Relaxed structures: Fm-3m Ni(100) on P-421c Pd4S(001)

4 cells of Ni(100) on 1 of Pd4S(001), with [01-1] along [100]; the film is strained by +4.7% and +4.7% in the plane and −5.1% along its normal. The learned potential PET-MAD placed the film on the substrate, for up to three pairs of terminations. DFT then relaxed up to 6 Å on each side of the interface, with the rest of the substrate held and the rest of the film rigid, and the same atoms of each slab alone.

The interface (Ni28Pd20S5), relaxed in r2SCAN+rVV10:
53
Lattice="5.1356 0 0 0 5.1356 0 0 0 38.4" pbc="T T F"
S 2.581 2.565 7.056
Pd 3.725 0.751 7.882
Pd 1.427 4.378 7.872
Pd 1.153 1.764 8.714
Pd 4.003 3.361 8.72
S 0.001 0.001 9.757
Pd 3.299 1.227 10.59
Pd 1.836 3.902 10.584
Pd 0.748 1.368 11.604
Pd 4.386 3.766 11.607
S 2.568 2.568 12.475
Pd 3.76 0.757 13.357
Pd 1.376 4.378 13.357
Pd 1.192 1.81 14.393
Pd 3.944 3.325 14.393
S 0.016 5.112 15.243
Pd 3.313 1.185 16.108
Pd 1.828 3.941 16.179
Pd 0.684 1.33 17.168
Pd 4.431 3.866 17.224
S 2.583 2.504 17.851
Pd 3.597 0.8 19.154
Pd 0.97 3.131 19.483
Pd 1.026 0.544 19.702
Pd 3.57 3.383 19.776
Ni 2.293 1.908 21.466
Ni 4.852 1.915 21.451
Ni 2.284 4.517 21.542
Ni 4.885 4.516 21.52
Ni 1.009 0.668 23.135
Ni 3.579 0.662 23.112
Ni 1.006 3.207 23.112
Ni 3.586 3.199 23.088
Ni 2.296 4.498 24.748
Ni 2.296 1.94 24.758
Ni 4.859 1.938 24.76
Ni 4.858 4.501 24.753
Ni 1.01 0.652 26.389
Ni 3.577 0.652 26.389
Ni 1.01 3.22 26.389
Ni 3.577 3.22 26.389
Ni 2.293 1.936 28.034
Ni 4.861 1.936 28.034
Ni 2.293 4.504 28.034
Ni 4.861 4.504 28.034
Ni 1.01 0.652 29.679
Ni 3.577 0.652 29.679
Ni 1.01 3.22 29.679
Ni 3.577 3.22 29.679
Ni 2.293 1.936 31.324
Ni 4.861 1.936 31.324
Ni 2.293 4.504 31.324
Ni 4.861 4.504 31.324

The strained slab of Fm-3m Ni(100) alone (Ni28), relaxed in r2SCAN+rVV10:
28
Lattice="5.1356 0 0 0 5.1356 0 0 0 23.04" pbc="T T F"
Ni 2.29 1.936 6.66
Ni 4.858 1.936 6.66
Ni 2.29 4.504 6.66
Ni 4.858 4.504 6.66
Ni 1.006 0.652 8.216
Ni 3.574 0.652 8.216
Ni 1.006 3.22 8.216
Ni 3.574 3.22 8.216
Ni 2.29 1.936 9.879
Ni 4.858 1.936 9.879
Ni 2.29 4.504 9.879
Ni 4.858 4.504 9.879
Ni 1.006 0.652 11.52
Ni 3.574 0.652 11.52
Ni 1.006 3.22 11.52
Ni 3.574 3.22 11.52
Ni 2.29 1.936 13.165
Ni 4.858 1.936 13.165
Ni 2.29 4.504 13.165
Ni 4.858 4.504 13.165
Ni 1.006 0.652 14.81
Ni 3.574 0.652 14.81
Ni 1.006 3.22 14.81
Ni 3.574 3.22 14.81
Ni 2.29 1.936 16.455
Ni 4.858 1.936 16.455
Ni 2.29 4.504 16.455
Ni 4.858 4.504 16.455

The interface (Ni28Pd20S5), relaxed in r2SCAN+rVV10:
53
Lattice="5.1356 0 0 0 5.1356 0 0 0 38.4" pbc="T T F"
Pd 3.708 0.777 7.284
Pd 1.426 4.351 7.282
Pd 1.223 1.835 8.14
Pd 3.909 3.294 8.139
S 0 5.132 8.92
Pd 3.316 1.217 9.941
Pd 1.822 3.913 9.942
Pd 0.754 1.359 10.951
Pd 4.383 3.774 10.953
S 2.568 2.567 11.827
Pd 3.76 0.757 12.698
Pd 1.376 4.378 12.698
Pd 1.192 1.81 13.734
Pd 3.944 3.325 13.734
S 0 0 14.616
Pd 3.299 1.193 15.424
Pd 1.836 3.943 15.563
Pd 4.468 3.644 16.493
Pd 0.687 1.22 16.608
S 2.541 2.496 17.23
Pd 3.285 0.368 18.055
Pd 0.83 4.852 18.958
Pd 4.035 2.712 19.148
Pd 1.442 2.29 19.267
S 3.963 4.898 20.152
Ni 0.117 1.129 21.225
Ni 2.646 1.096 21.224
Ni 2.612 3.633 21.249
Ni 0.148 3.603 21.284
Ni 1.394 2.341 22.914
Ni 3.953 2.352 22.898
Ni 1.386 4.934 22.902
Ni 3.943 4.933 22.923
Ni 0.103 1.068 24.535
Ni 2.673 1.072 24.543
Ni 0.103 3.639 24.525
Ni 2.672 3.635 24.532
Ni 1.387 2.354 26.168
Ni 3.955 2.354 26.168
Ni 1.387 4.922 26.168
Ni 3.955 4.922 26.168
Ni 0.103 1.07 27.813
Ni 2.671 1.07 27.813
Ni 0.103 3.638 27.813
Ni 2.671 3.638 27.813
Ni 1.387 2.354 29.458
Ni 3.955 2.354 29.458
Ni 1.387 4.922 29.458
Ni 3.955 4.922 29.458
Ni 0.103 1.07 31.104
Ni 2.671 1.07 31.104
Ni 0.103 3.638 31.104
Ni 2.671 3.638 31.104

The interface (Ni28Pd20S5), relaxed in r2SCAN+rVV10:
53
Lattice="5.1356 0 0 0 5.1356 0 0 0 38.4" pbc="T T F"
Pd 1.194 1.847 7.001
Pd 3.968 3.285 7.013
S 0.015 0 7.62
Pd 3.381 1.124 8.539
Pd 1.77 3.993 8.551
Pd 0.793 1.371 9.645
Pd 4.358 3.753 9.655
S 2.569 2.567 10.519
Pd 3.763 0.766 11.385
Pd 1.383 4.374 11.388
Pd 1.192 1.81 12.419
Pd 3.944 3.325 12.419
S 0 0 13.301
Pd 3.325 1.192 14.183
Pd 1.81 3.944 14.183
Pd 4.381 3.721 15.192
Pd 0.731 1.288 15.325
S 2.585 2.513 16.037
Pd 3.5 0.611 16.921
Pd 1.262 4.038 17.086
Pd 3.86 3.236 18.017
Pd 0.887 1.403 18.176
S 5.117 4.728 19.21
Pd 3.364 1.003 19.628
Pd 1.754 3.365 19.79
Ni 0.113 2.108 21.421
Ni 0.101 4.721 21.377
Ni 2.717 4.712 21.621
Ni 2.713 2.134 21.697
Ni 1.375 0.839 23.141
Ni 4.059 0.828 23.135
Ni 1.365 3.426 23.122
Ni 4.039 3.419 23.145
Ni 0.144 2.127 24.797
Ni 2.71 2.125 24.753
Ni 0.144 4.692 24.8
Ni 2.706 4.692 24.76
Ni 1.426 0.841 26.415
Ni 3.994 0.841 26.415
Ni 1.426 3.409 26.415
Ni 3.994 3.409 26.415
Ni 0.142 2.125 28.06
Ni 2.71 2.125 28.06
Ni 0.142 4.693 28.06
Ni 2.71 4.693 28.06
Ni 1.426 0.841 29.705
Ni 3.994 0.841 29.705
Ni 1.426 3.409 29.705
Ni 3.994 3.409 29.705
Ni 0.142 2.125 31.35
Ni 2.71 2.125 31.35
Ni 0.142 4.693 31.35
Ni 2.71 4.693 31.35
